Relaxed point defects in BaSc2Se4 (Pnma)

Each is one defect in a periodic cell, named by the atoms that it adds and removes. Nearby atoms may have rearranged, and its site needn't be the most stable one. Unless it was free, the lattice is the bulk crystal's, which may come from another functional.

Ba in place of one Se atom (Ba13Sc24Se47, charge +4), loosely relaxed in r2SCAN:
84
Lattice="0 -12.0268 0 -12.4746 0 0 0 0 -14.5478" pbc="T T T"
Se -4.294 -11.029 -14.333
Se -4.776 -7.042 -14.191
Se -4.778 -2.985 -14.192
Se -1.277 -6.812 -13.566
Se -1.275 -3.208 -13.566
Ba -9.838 -11.016 -13.402
Se -0.812 -11.025 -13.334
Sc -6.514 -11.027 -13.226
Sc -7.208 -7.015 -13.119
Sc -7.21 -3.013 -13.115
Sc -11.751 -5.009 -12.972
Sc -12.133 -8.57 -12.938
Sc -12.131 -1.446 -12.939
Se -9.993 -7.134 -12.377
Se -9.994 -2.892 -12.374
Ba -3.276 -8.999 -11.996
Ba -3.439 -5.014 -11.99
Ba -3.274 -1.028 -11.992
Se -6.656 -9.087 -11.418
Se -6.669 -5.014 -11.387
Se -6.646 -0.942 -11.415
Se -0.273 -9.028 -10.408
Se -0.352 -5.013 -10.447
Se -0.273 -0.999 -10.407
Ba -9.53 -5.015 -9.683
Ba -9.496 -8.962 -9.499
Ba -9.492 -1.062 -9.503
Se -3.697 -11.026 -9.433
Se -3.703 -7.033 -9.402
Se -3.702 -2.998 -9.4
Sc -5.487 -9.023 -8.795
Sc -5.491 -5.014 -8.784
Sc -5.483 -1.002 -8.797
Sc -1.009 -11.028 -8.668
Sc -0.985 -6.987 -8.68
Sc -0.984 -3.04 -8.68
Se -7.271 -11.028 -8.37
Se -7.261 -7.003 -8.352
Se -7.261 -3.024 -8.351
Se -11.021 -11.027 -7.585
Se -11.005 -6.994 -7.565
Se -11.004 -3.032 -7.566
Se -1.491 -9.018 -6.946
Se -1.477 -5.014 -6.92
Se -1.49 -1.009 -6.944
Se -5.212 -9.019 -6.176
Se -5.218 -5.013 -6.162
Se -5.213 -1.009 -6.177
Sc -11.52 -9.026 -5.808
Sc -11.476 -5.014 -5.792
Sc -11.52 -1 -5.809
Sc -6.96 -11.028 -5.74
Sc -6.997 -7.007 -5.697
Sc -6.998 -3.019 -5.695
Se -8.792 -9.007 -5.167
Se -8.791 -1.018 -5.165
Se -8.788 -5.013 -5.057
Ba -2.968 -11.029 -4.851
Ba -2.992 -7.017 -4.865
Ba -2.992 -3.007 -4.864
Se -12.146 -11.027 -4.075
Se -12.13 -7.033 -4.099
Se -12.129 -2.995 -4.1
Se -5.862 -11.027 -3.151
Se -5.908 -7.02 -3.124
Se -5.91 -3.009 -3.121
Ba -9.171 -11.024 -2.7
Ba -9.19 -7.04 -2.432
Ba -9.19 -2.981 -2.432
Se -2.488 -9.002 -2.206
Se -2.563 -5.014 -2.21
Se -2.486 -1.026 -2.203
Sc -0.749 -6.959 -1.669
Sc -0.75 -3.075 -1.671
Sc -0.751 -11.03 -1.534
Sc -5.147 -8.987 -1.52
Sc -5.148 -1.04 -1.52
Sc -5.275 -5.015 -1.407
Se -11.421 -5.014 -1.061
Se -11.406 -9.026 -0.951
Se -11.404 -0.999 -0.951
Se -7.649 -9.16 -0.306
Se -7.762 -5.012 -0.313
Se -7.65 -0.865 -0.302

Ba in place of one Se atom (Ba13Sc24Se47, charge +3, atomic moments summing to 0.6 μB), relaxed in r2SCAN:
84
Lattice="0 -12.0268 0 -12.4746 0 0 0 0 -14.5478" pbc="T T T"
Se -4.291 -11.028 -14.34
Se -4.795 -7.038 -14.193
Se -4.79 -2.988 -14.194
Se -1.28 -6.816 -13.561
Se -1.283 -3.209 -13.566
Ba -9.859 -11.027 -13.45
Se -0.799 -11.028 -13.321
Sc -6.514 -11.027 -13.234
Sc -7.239 -7.012 -13.103
Sc -7.234 -3.012 -13.103
Sc -11.761 -5.009 -12.971
Sc -12.109 -8.558 -12.924
Sc -12.113 -1.469 -12.93
Se -9.959 -7.113 -12.351
Se -9.957 -2.9 -12.352
Ba -3.248 -8.992 -12.016
Ba -3.415 -5.015 -12.009
Ba -3.247 -1.036 -12.015
Se -6.636 -9.093 -11.419
Se -6.646 -5.013 -11.391
Se -6.631 -0.934 -11.417
Se -0.291 -9.023 -10.388
Se -0.368 -5.013 -10.423
Se -0.287 -1.003 -10.39
Ba -9.536 -5.012 -9.733
Ba -9.504 -8.939 -9.524
Ba -9.5 -1.086 -9.522
Se -3.7 -11.027 -9.44
Se -3.71 -7.03 -9.408
Se -3.709 -2.998 -9.406
Sc -5.492 -9.022 -8.803
Sc -5.501 -5.013 -8.798
Sc -5.491 -1.004 -8.803
Sc -1.01 -11.027 -8.665
Sc -0.987 -6.985 -8.679
Sc -0.985 -3.042 -8.679
Se -7.281 -11.026 -8.375
Se -7.268 -7.003 -8.357
Se -7.269 -3.024 -8.357
Se -11.015 -11.027 -7.593
Se -11.004 -6.991 -7.573
Se -11.004 -3.034 -7.572
Se -1.495 -9.016 -6.934
Se -1.48 -5.013 -6.908
Se -1.495 -1.01 -6.935
Se -5.21 -9.017 -6.18
Se -5.217 -5.014 -6.171
Se -5.21 -1.01 -6.18
Sc -11.521 -9.022 -5.816
Sc -11.476 -5.014 -5.796
Sc -11.521 -1.003 -5.817
Sc -6.957 -11.027 -5.744
Sc -6.998 -7.007 -5.703
Sc -6.998 -3.02 -5.704
Se -8.788 -9.009 -5.156
Se -8.787 -1.015 -5.154
Se -8.783 -5.013 -5.051
Ba -2.989 -7.015 -4.851
Ba -2.989 -3.01 -4.852
Ba -2.968 -11.026 -4.842
Se -12.148 -11.027 -4.08
Se -12.134 -7.033 -4.104
Se -12.133 -2.995 -4.106
Se -5.867 -11.028 -3.151
Se -5.914 -7.022 -3.128
Se -5.915 -3.007 -3.128
Ba -9.182 -11.023 -2.678
Ba -9.202 -7.038 -2.42
Ba -9.201 -2.984 -2.42
Se -2.492 -9.009 -2.196
Se -2.556 -5.014 -2.2
Se -2.493 -1.019 -2.198
Sc -0.74 -6.963 -1.641
Sc -0.74 -3.072 -1.645
Sc -0.74 -11.031 -1.513
Sc -5.151 -8.983 -1.513
Sc -5.152 -1.044 -1.513
Sc -5.271 -5.014 -1.409
Se -11.42 -5.015 -1.082
Se -11.405 -9.026 -0.96
Se -11.403 -1.005 -0.962
Se -7.649 -9.156 -0.304
Se -7.751 -5.011 -0.318
Se -7.65 -0.872 -0.304

Ba in place of one Sc atom (Ba13Sc23Se48, charge -1), loosely relaxed in r2SCAN:
84
Lattice="0 -12.0268 0 -12.4746 0 0 0 0 -14.5478" pbc="T T T"
Se -4.71 -11.027 -14.167
Se -4.717 -7.018 -14.219
Se -4.716 -3.008 -14.22
Se -1.017 -11.025 -13.468
Se -1.024 -7.025 -13.449
Se -1.024 -2.995 -13.448
Sc -7.171 -11.027 -13.108
Sc -7.175 -7.01 -13.124
Sc -7.173 -3.011 -13.126
Sc -11.712 -9.02 -12.981
Sc -11.726 -5.007 -12.952
Sc -11.711 -0.995 -12.98
Se -9.905 -11.025 -12.386
Se -9.915 -7.009 -12.397
Se -9.914 -3.013 -12.395
Ba -3.228 -9.021 -12.107
Ba -3.252 -5.014 -12.13
Ba -3.23 -1.008 -12.106
Se -6.508 -8.956 -11.468
Se -6.508 -1.066 -11.466
Se -6.56 -5.01 -11.399
Se -0.289 -9.027 -10.413
Se -0.318 -5.011 -10.419
Se -0.289 -0.996 -10.413
Ba -9.477 -9 -9.752
Ba -9.477 -1.024 -9.753
Ba -9.491 -5.012 -9.711
Se -3.598 -11.027 -9.451
Se -3.658 -6.983 -9.499
Se -3.656 -3.043 -9.499
Se -7.138 -11.025 -8.866
Sc -5.42 -8.982 -8.882
Sc -5.493 -5.01 -8.853
Sc -5.417 -1.043 -8.882
Sc -0.915 -11.027 -8.685
Sc -0.966 -7.019 -8.704
Sc -0.965 -3.004 -8.703
Se -7.277 -7.015 -8.361
Se -7.278 -3.006 -8.36
Se -10.991 -7.01 -7.61
Se -10.99 -3.015 -7.609
Se -10.859 -11.026 -7.524
Se -1.473 -9.025 -6.94
Se -1.494 -5.011 -6.949
Se -1.473 -0.998 -6.939
Se -5.143 -8.866 -6.271
Se -5.142 -1.157 -6.271
Se -5.216 -5.013 -6.196
Ba -7.396 -11.025 -5.886
Sc -11.512 -8.972 -5.779
Sc -11.502 -5.012 -5.829
Sc -11.511 -1.053 -5.778
Sc -7.003 -6.972 -5.672
Sc -7.002 -3.051 -5.672
Se -8.799 -5.01 -5.073
Ba -3.079 -11.025 -4.886
Se -9.006 -8.679 -4.896
Se -9.005 -1.344 -4.895
Ba -2.989 -7.003 -4.826
Ba -2.99 -3.022 -4.827
Se -12.187 -11.026 -4.125
Se -12.226 -6.965 -4.1
Se -12.226 -3.062 -4.1
Se -5.862 -11.027 -3.054
Se -5.911 -7.019 -3.124
Se -5.91 -3.009 -3.124
Ba -9.223 -11.025 -2.43
Ba -9.252 -6.956 -2.33
Ba -9.255 -3.063 -2.328
Se -2.556 -9.031 -2.187
Se -2.558 -0.997 -2.187
Se -2.566 -5.013 -2.148
Sc -0.774 -11.032 -1.592
Sc -0.788 -7.032 -1.565
Sc -0.789 -3.001 -1.564
Sc -5.253 -9.044 -1.423
Sc -5.247 -5.014 -1.437
Sc -5.255 -0.982 -1.424
Se -11.459 -9.026 -1.087
Se -11.501 -5.014 -1.051
Se -11.458 -1.002 -1.086
Se -7.723 -9.027 -0.33
Se -7.697 -5.011 -0.314
Se -7.725 -0.996 -0.331

Sc in place of one Se atom (Ba12Sc25Se47, charge +1, atomic moments summing to 1.5 μB), loosely relaxed in r2SCAN:
84
Lattice="0 -12.0268 0 -12.4746 0 0 0 0 -14.5478" pbc="T T T"
Se -4.741 -11.025 -14.192
Se -4.743 -7.016 -14.198
Se -4.745 -3.008 -14.2
Se -1.049 -11.024 -13.472
Se -1.046 -7.029 -13.456
Se -1.046 -2.992 -13.452
Sc -7.212 -11.023 -13.113
Sc -7.213 -7.018 -13.113
Sc -7.214 -3 -13.112
Sc -11.728 -9.014 -13.017
Sc -11.743 -5.009 -12.994
Sc -11.729 -1.005 -13.017
Se -9.942 -11.025 -12.419
Se -9.94 -7.012 -12.42
Se -9.94 -3.01 -12.419
Ba -3.278 -9.023 -12.09
Ba -3.263 -5.015 -12.112
Ba -3.279 -1.004 -12.089
Se -6.586 -9.033 -11.382
Se -6.562 -5.01 -11.409
Se -6.587 -0.984 -11.38
Se -0.326 -9.039 -10.433
Se -0.339 -5.011 -10.447
Se -0.324 -0.985 -10.434
Ba -9.55 -8.982 -9.807
Ba -9.477 -5.012 -9.777
Ba -9.553 -1.041 -9.803
Se -3.714 -3.012 -9.45
Se -3.748 -11.025 -9.43
Se -3.715 -7.014 -9.45
Sc -1.029 -11.028 -8.763
Sc -5.527 -8.978 -8.834
Sc -5.519 -5.013 -8.844
Sc -5.523 -1.046 -8.834
Sc -0.998 -6.999 -8.747
Sc -0.996 -3.026 -8.746
Se -7.304 -7.019 -8.352
Se -7.301 -3.003 -8.348
Se -7.483 -11.023 -8.239
Se -10.976 -6.975 -7.68
Se -10.975 -3.051 -7.681
Se -1.476 -9.032 -6.994
Se -1.491 -5.012 -6.96
Se -1.476 -0.994 -6.993
Sc -9.695 -11.02 -6.474
Se -5.137 -8.992 -6.212
Se -5.183 -5.009 -6.202
Se -5.144 -1.026 -6.213
Sc -11.475 -5.01 -5.873
Sc -11.61 -8.755 -5.832
Sc -11.611 -1.268 -5.831
Sc -6.954 -6.991 -5.702
Sc -6.958 -3.031 -5.7
Sc -6.793 -11.018 -5.593
Se -8.77 -5.01 -5.092
Se -8.753 -1.056 -5.051
Se -8.749 -8.96 -5.049
Ba -2.931 -11.027 -4.861
Ba -2.976 -7.004 -4.834
Ba -2.979 -3.018 -4.835
Se -11.868 -11.027 -4.431
Se -12.17 -6.901 -4.077
Se -12.175 -3.126 -4.079
Se -5.85 -11.025 -3.086
Se -5.9 -7.02 -3.141
Se -5.901 -3.006 -3.139
Ba -9.18 -11.023 -2.393
Ba -9.22 -6.999 -2.418
Ba -9.218 -3.017 -2.419
Se -2.514 -9.038 -2.211
Se -2.556 -5.012 -2.159
Se -2.517 -0.99 -2.21
Sc -0.766 -11.029 -1.514
Sc -0.77 -7.008 -1.542
Sc -0.768 -3.018 -1.54
Sc -5.234 -9.009 -1.417
Sc -5.255 -5.013 -1.435
Sc -5.234 -1.013 -1.419
Se -11.457 -9.039 -1.127
Se -11.451 -5.012 -1.071
Se -11.455 -0.989 -1.128
Se -7.71 -9.013 -0.335
Se -7.714 -5.008 -0.325
Se -7.709 -1.007 -0.334

Sc in place of one Se atom (Ba12Sc25Se47, charge +3, atomic moments summing to 1.1 μB), loosely relaxed in r2SCAN:
84
Lattice="0 -12.0268 0 -12.4746 0 0 0 0 -14.5478" pbc="T T T"
Se -4.734 -11.025 -14.203
Se -4.736 -7.011 -14.21
Se -4.74 -3.011 -14.21
Se -1.055 -11.023 -13.404
Se -1.038 -7.027 -13.444
Se -1.04 -2.993 -13.442
Sc -7.203 -11.022 -13.125
Sc -7.203 -7.01 -13.125
Sc -7.207 -3.01 -13.122
Sc -11.723 -9.012 -13.017
Sc -11.735 -5.008 -12.99
Sc -11.724 -1.006 -13.019
Se -9.933 -11.026 -12.429
Se -9.93 -7.017 -12.436
Se -9.931 -3.003 -12.433
Ba -3.289 -9.006 -12.104
Ba -3.265 -5.014 -12.111
Ba -3.289 -1.019 -12.105
Se -6.595 -9.031 -11.376
Se -6.563 -5.011 -11.409
Se -6.596 -0.986 -11.377
Se -0.327 -9.067 -10.41
Se -0.34 -5.012 -10.441
Se -0.327 -0.958 -10.41
Ba -9.538 -8.985 -9.84
Ba -9.485 -5.013 -9.799
Ba -9.54 -1.038 -9.832
Se -3.812 -11.027 -9.451
Se -3.715 -7.021 -9.442
Se -3.714 -3.003 -9.442
Sc -5.541 -8.929 -8.858
Sc -5.509 -5.012 -8.87
Sc -5.542 -1.095 -8.866
Sc -1.226 -11.028 -8.831
Sc -1 -6.995 -8.756
Sc -0.999 -3.029 -8.754
Se -7.304 -7.005 -8.336
Se -7.304 -3.018 -8.335
Se -7.552 -11.022 -8.165
Se -10.97 -6.984 -7.677
Se -10.967 -3.048 -7.68
Se -1.471 -9.045 -7
Se -1.482 -5.013 -6.967
Se -1.459 -0.979 -6.996
Sc -9.699 -11.009 -6.412
Se -5.133 -9.006 -6.224
Se -5.167 -5.011 -6.216
Se -5.127 -1.02 -6.23
Sc -11.477 -5.011 -5.883
Sc -11.633 -8.701 -5.83
Sc -11.611 -1.324 -5.831
Sc -6.93 -6.954 -5.69
Sc -6.931 -3.068 -5.691
Sc -6.658 -11.034 -5.569
Se -8.73 -8.996 -5.076
Se -8.761 -5.01 -5.093
Se -8.731 -1.019 -5.085
Ba -2.847 -11.025 -4.82
Ba -2.965 -7 -4.815
Ba -2.961 -3.022 -4.818
Se -11.789 -11.026 -4.564
Se -12.157 -6.908 -4.081
Se -12.156 -3.116 -4.084
Se -5.843 -11.025 -3.106
Se -5.904 -7.025 -3.15
Se -5.903 -3 -3.15
Ba -9.191 -11.021 -2.353
Ba -9.218 -7 -2.391
Ba -9.216 -3.019 -2.393
Se -2.522 -9.032 -2.199
Se -2.571 -5.01 -2.153
Se -2.521 -0.993 -2.201
Sc -0.792 -6.999 -1.522
Sc -0.789 -3.025 -1.52
Sc -0.832 -11.028 -1.411
Sc -5.232 -8.994 -1.407
Sc -5.264 -5.012 -1.438
Sc -5.232 -1.029 -1.409
Se -11.493 -9.053 -1.139
Se -11.464 -5.013 -1.068
Se -11.489 -0.972 -1.141
Se -7.706 -9.014 -0.337
Se -7.721 -5.009 -0.331
Se -7.704 -1.006 -0.336

Sc in place of one Se atom (Ba12Sc25Se47, charge +5), relaxed in r2SCAN:
84
Lattice="0 -12.0268 0 -12.4746 0 0 0 0 -14.5478" pbc="T T T"
Se -4.728 -11.026 -14.23
Se -4.736 -7.004 -14.238
Se -4.738 -3.021 -14.237
Se -1.06 -11.024 -13.361
Se -1.043 -7.034 -13.419
Se -1.043 -2.987 -13.418
Sc -7.186 -11.025 -13.143
Sc -7.188 -7.004 -13.139
Sc -7.19 -3.02 -13.138
Sc -11.724 -9.014 -13.046
Sc -11.742 -5.011 -13.001
Sc -11.722 -1.005 -13.049
Se -9.928 -11.026 -12.473
Se -9.933 -7.006 -12.495
Se -9.933 -3.017 -12.494
Ba -3.3 -9.001 -12.131
Ba -3.27 -5.015 -12.129
Ba -3.3 -1.025 -12.131
Se -6.581 -9.032 -11.387
Se -6.564 -5.012 -11.413
Se -6.581 -0.989 -11.386
Se -0.306 -9.095 -10.382
Se -0.321 -5.013 -10.432
Se -0.309 -0.932 -10.383
Ba -9.497 -8.936 -9.965
Ba -9.497 -1.091 -9.963
Ba -9.491 -5.011 -9.826
Se -3.892 -11.026 -9.476
Se -3.707 -7.014 -9.446
Se -3.708 -3.012 -9.449
Sc -1.359 -11.026 -8.875
Sc -5.533 -8.864 -8.895
Sc -5.523 -5.012 -8.893
Sc -5.533 -1.158 -8.898
Sc -1.005 -6.997 -8.769
Sc -1.007 -3.03 -8.77
Se -7.323 -6.997 -8.346
Se -7.321 -3.027 -8.345
Se -7.737 -11.026 -8.129
Se -10.95 -7.041 -7.669
Se -10.951 -2.987 -7.669
Se -1.444 -9.054 -6.992
Se -1.462 -5.014 -6.981
Se -1.445 -0.973 -6.991
Sc -9.591 -11.022 -6.277
Se -5.159 -9.001 -6.258
Se -5.15 -1.027 -6.261
Se -5.17 -5.012 -6.239
Sc -11.463 -5.013 -5.923
Sc -11.689 -8.563 -5.741
Sc -6.932 -6.923 -5.7
Sc -6.934 -3.103 -5.7
Sc -11.691 -1.461 -5.745
Sc -6.61 -11.034 -5.579
Se -8.783 -8.98 -5.066
Se -8.779 -5.01 -5.088
Se -8.777 -1.036 -5.068
Se -11.758 -11.027 -4.774
Ba -2.885 -11.028 -4.817
Ba -2.997 -6.992 -4.824
Ba -2.994 -3.034 -4.825
Se -12.203 -6.818 -4.057
Se -12.203 -3.207 -4.059
Se -5.94 -7.036 -3.174
Se -5.937 -2.992 -3.174
Se -5.877 -11.026 -3.121
Ba -9.212 -11.025 -2.292
Ba -9.241 -6.99 -2.342
Ba -9.239 -3.03 -2.347
Se -2.547 -9.026 -2.224
Se -2.602 -5.012 -2.163
Se -2.546 -1.001 -2.225
Sc -0.848 -6.995 -1.486
Sc -5.287 -5.013 -1.466
Sc -0.847 -3.033 -1.485
Sc -0.921 -11.028 -1.356
Sc -5.248 -8.99 -1.417
Sc -5.248 -1.036 -1.418
Se -11.55 -9.069 -1.178
Se -11.548 -0.959 -1.179
Se -11.508 -5.012 -1.077
Se -7.711 -9.014 -0.334
Se -7.724 -5.011 -0.331
Se -7.709 -1.011 -0.334

Sc in place of one Se atom (Ba12Sc25Se47, charge +2, atomic moments summing to 1.8 μB), loosely relaxed in r2SCAN:
84
Lattice="0 -12.0268 0 -12.4746 0 0 0 0 -14.5478" pbc="T T T"
Se -4.739 -11.024 -14.194
Se -4.741 -7.013 -14.207
Se -4.74 -3.011 -14.205
Se -1.058 -11.024 -13.434
Se -1.043 -7.032 -13.438
Se -1.041 -2.988 -13.44
Sc -7.206 -11.024 -13.118
Sc -7.205 -7.012 -13.117
Sc -7.205 -3.005 -13.122
Sc -11.726 -9.016 -13.024
Sc -11.742 -5.009 -12.993
Sc -11.724 -1.001 -13.024
Se -9.938 -11.023 -12.417
Se -9.94 -7.016 -12.428
Se -9.939 -3.007 -12.43
Ba -3.289 -9.014 -12.099
Ba -3.266 -5.013 -12.109
Ba -3.289 -1.012 -12.101
Se -6.584 -9.03 -11.382
Se -6.557 -5.007 -11.408
Se -6.585 -0.991 -11.379
Se -0.32 -9.066 -10.411
Se -0.337 -5.013 -10.442
Se -0.321 -0.958 -10.412
Ba -9.525 -8.967 -9.837
Ba -9.475 -5.013 -9.795
Ba -9.529 -1.055 -9.837
Se -3.805 -11.026 -9.45
Se -3.712 -7.02 -9.438
Se -3.714 -3.005 -9.441
Sc -5.512 -5.011 -8.851
Sc -1.218 -11.027 -8.816
Sc -5.547 -8.938 -8.838
Sc -5.55 -1.085 -8.838
Sc -0.994 -7 -8.743
Sc -0.995 -3.028 -8.746
Se -7.309 -7.004 -8.343
Se -7.311 -3.019 -8.343
Se -7.534 -11.025 -8.232
Se -10.962 -6.974 -7.687
Se -10.963 -3.051 -7.687
Se -1.433 -9.052 -6.991
Se -1.478 -5.012 -6.96
Se -1.439 -0.975 -6.993
Sc -9.637 -11.03 -6.413
Se -5.135 -8.991 -6.226
Se -5.172 -5.013 -6.21
Se -5.137 -1.028 -6.226
Sc -11.462 -5.01 -5.88
Sc -11.572 -8.696 -5.807
Sc -11.581 -1.324 -5.81
Sc -6.942 -6.976 -5.693
Sc -6.941 -3.048 -5.694
Sc -6.768 -11.021 -5.592
Se -8.753 -8.947 -5.052
Se -8.765 -5.01 -5.089
Se -8.749 -1.076 -5.051
Ba -2.931 -11.025 -4.854
Ba -2.973 -7.008 -4.839
Ba -2.977 -3.016 -4.838
Se -11.799 -11.025 -4.532
Se -12.173 -6.889 -4.073
Se -12.175 -3.138 -4.076
Se -5.854 -11.026 -3.088
Se -5.901 -7.021 -3.145
Se -5.903 -3.002 -3.145
Ba -9.178 -11.022 -2.373
Ba -9.221 -6.995 -2.403
Ba -9.219 -3.021 -2.401
Se -2.518 -9.037 -2.213
Se -2.561 -5.013 -2.165
Se -2.521 -0.987 -2.211
Sc -0.806 -11.027 -1.457
Sc -0.788 -7.005 -1.523
Sc -0.789 -3.019 -1.526
Sc -5.238 -9.009 -1.419
Sc -5.256 -5.011 -1.441
Sc -5.238 -1.015 -1.418
Se -11.475 -9.048 -1.138
Se -11.465 -5.01 -1.069
Se -11.475 -0.978 -1.138
Se -7.709 -9.012 -0.329
Se -7.713 -5.011 -0.326
Se -7.71 -1.006 -0.331

Sc in place of one Se atom (Ba12Sc25Se47, charge +4, atomic moments summing to 0.4 μB), loosely relaxed in r2SCAN:
84
Lattice="0 -12.0268 0 -12.4746 0 0 0 0 -14.5478" pbc="T T T"
Se -4.729 -11.026 -14.214
Se -4.737 -7.01 -14.214
Se -4.736 -3.012 -14.215
Se -1.055 -11.023 -13.369
Se -1.038 -7.024 -13.431
Se -1.036 -2.992 -13.419
Sc -7.192 -11.023 -13.126
Sc -7.2 -7.01 -13.123
Sc -7.199 -3.013 -13.126
Sc -11.721 -9.009 -13.024
Sc -11.729 -5.012 -12.99
Sc -11.718 -1.004 -13.026
Se -9.928 -11.022 -12.446
Se -9.93 -7.019 -12.442
Se -9.928 -3.003 -12.449
Ba -3.294 -9.007 -12.106
Ba -3.266 -5.013 -12.114
Ba -3.29 -1.016 -12.105
Se -6.591 -9.032 -11.374
Se -6.557 -5.009 -11.412
Se -6.583 -0.988 -11.377
Se -0.323 -9.061 -10.405
Se -0.328 -5.005 -10.434
Se -0.31 -0.95 -10.393
Ba -9.527 -8.988 -9.855
Ba -9.511 -1.042 -9.884
Ba -9.476 -5.007 -9.811
Se -3.82 -11.026 -9.449
Se -3.712 -7.015 -9.445
Se -3.707 -3.006 -9.443
Sc -5.532 -8.911 -8.87
Sc -5.513 -5.01 -8.885
Sc -5.529 -1.111 -8.871
Sc -1.248 -11.016 -8.846
Sc -1.012 -6.988 -8.766
Sc -1.008 -3.026 -8.759
Se -7.304 -7.003 -8.338
Se -7.304 -3.017 -8.338
Se -7.561 -11.032 -8.148
Se -10.966 -6.992 -7.684
Se -10.961 -3.001 -7.661
Se -1.483 -9.038 -6.994
Se -1.471 -5.008 -6.966
Se -1.444 -0.976 -6.978
Sc -9.596 -10.996 -6.378
Se -5.128 -8.999 -6.231
Se -5.155 -5.007 -6.228
Se -5.118 -1.029 -6.232
Sc -11.468 -5.023 -5.905
Sc -11.674 -8.651 -5.836
Sc -11.668 -1.41 -5.754
Sc -6.911 -6.93 -5.697
Sc -6.922 -3.087 -5.697
Sc -6.605 -11.033 -5.568
Se -8.741 -8.978 -5.103
Se -8.76 -5.014 -5.09
Se -8.761 -1.042 -5.117
Ba -2.85 -11.023 -4.81
Ba -2.973 -6.995 -4.805
Ba -2.974 -3.027 -4.805
Se -11.728 -11.03 -4.659
Se -12.165 -6.897 -4.087
Se -12.182 -3.175 -4.061
Se -5.915 -7.026 -3.156
Se -5.917 -2.999 -3.157
Se -5.854 -11.026 -3.106
Ba -9.218 -6.997 -2.371
Ba -9.214 -3.023 -2.372
Ba -9.192 -11.025 -2.334
Se -2.528 -9.035 -2.2
Se -2.527 -0.989 -2.202
Se -2.581 -5.013 -2.145
Sc -0.814 -7.003 -1.501
Sc -0.822 -3.024 -1.485
Sc -0.863 -11.027 -1.364
Sc -5.238 -8.99 -1.405
Sc -5.275 -5.012 -1.438
Sc -5.238 -1.034 -1.407
Se -11.508 -9.06 -1.154
Se -11.509 -0.969 -1.154
Se -11.483 -5.012 -1.076
Se -7.707 -9.015 -0.332
Se -7.725 -5.011 -0.327
Se -7.705 -1.006 -0.332

Sc in place of one Ba atom (Ba11Sc25Se48, charge +1), relaxed in r2SCAN:
84
Lattice="0 -12.0268 0 -12.4746 0 0 0 0 -14.5478" pbc="T T T"
Se -4.769 -11.027 -14.197
Se -4.759 -7.009 -14.212
Se -4.76 -3.014 -14.214
Se -1.012 -11.022 -13.483
Se -1.014 -7.001 -13.438
Se -1.014 -3.016 -13.439
Sc -7.236 -11.023 -13.134
Sc -7.217 -6.993 -13.125
Sc -7.218 -3.027 -13.124
Sc -11.705 -9.019 -13.022
Sc -11.705 -5.006 -12.989
Sc -11.705 -0.994 -13.025
Se -9.927 -11.024 -12.361
Se -9.919 -7.009 -12.363
Se -9.92 -3.009 -12.361
Ba -3.239 -9.016 -12.17
Ba -3.238 -1.009 -12.169
Ba -3.272 -5.012 -12.119
Se -6.554 -9.019 -11.409
Se -6.582 -5.009 -11.373
Se -6.554 -0.999 -11.41
Se -0.329 -8.981 -10.433
Se -0.361 -5.01 -10.391
Se -0.33 -1.041 -10.434
Ba -9.501 -9.004 -9.736
Ba -9.532 -5.011 -9.698
Ba -9.5 -1.017 -9.735
Se -3.711 -7.031 -9.455
Se -3.71 -2.993 -9.454
Se -3.676 -11.026 -9.349
Sc -5.592 -8.943 -8.912
Sc -5.592 -1.077 -8.913
Sc -0.723 -11.024 -8.809
Sc -5.484 -5.011 -8.831
Sc -1.016 -6.99 -8.703
Sc -1.016 -3.031 -8.701
Se -7.28 -11.023 -8.356
Se -7.291 -7.001 -8.306
Se -7.29 -3.02 -8.305
Se -10.884 -11.025 -7.595
Se -11.039 -7.039 -7.597
Se -11.038 -2.985 -7.597
Se -1.496 -9.146 -6.931
Se -1.545 -5.012 -6.906
Se -1.498 -0.876 -6.929
Sc -3.386 -11.025 -6.767
Se -5.136 -9.105 -6.224
Se -5.164 -5.011 -6.168
Se -5.136 -0.916 -6.223
Sc -11.446 -9.045 -5.775
Sc -11.555 -5.013 -5.839
Sc -11.446 -0.98 -5.776
Sc -7.008 -11.025 -5.652
Sc -6.981 -3.066 -5.652
Sc -6.981 -6.956 -5.65
Se -8.753 -8.995 -5.1
Se -8.787 -5.01 -5.11
Se -8.755 -1.025 -5.101
Ba -2.95 -7.154 -4.759
Ba -2.95 -2.87 -4.761
Se -12.103 -11.026 -4.137
Se -12.14 -7.031 -4.127
Se -12.14 -2.994 -4.127
Se -5.933 -11.026 -3.153
Se -5.909 -7.034 -3.158
Se -5.909 -2.994 -3.158
Ba -9.219 -11.022 -2.416
Ba -9.231 -7.015 -2.415
Ba -9.23 -3.002 -2.416
Se -2.551 -5.011 -2.192
Se -2.56 -9.005 -2.08
Se -2.56 -1.019 -2.083
Sc -0.829 -11.028 -1.654
Sc -5.25 -9.053 -1.454
Sc -0.777 -7.036 -1.542
Sc -0.777 -2.989 -1.542
Sc -5.252 -0.972 -1.456
Sc -5.233 -5.012 -1.439
Se -11.454 -9.024 -1.1
Se -11.453 -5.012 -1.079
Se -11.454 -0.999 -1.102
Se -7.728 -9.01 -0.323
Se -7.72 -5.01 -0.35
Se -7.727 -1.01 -0.321
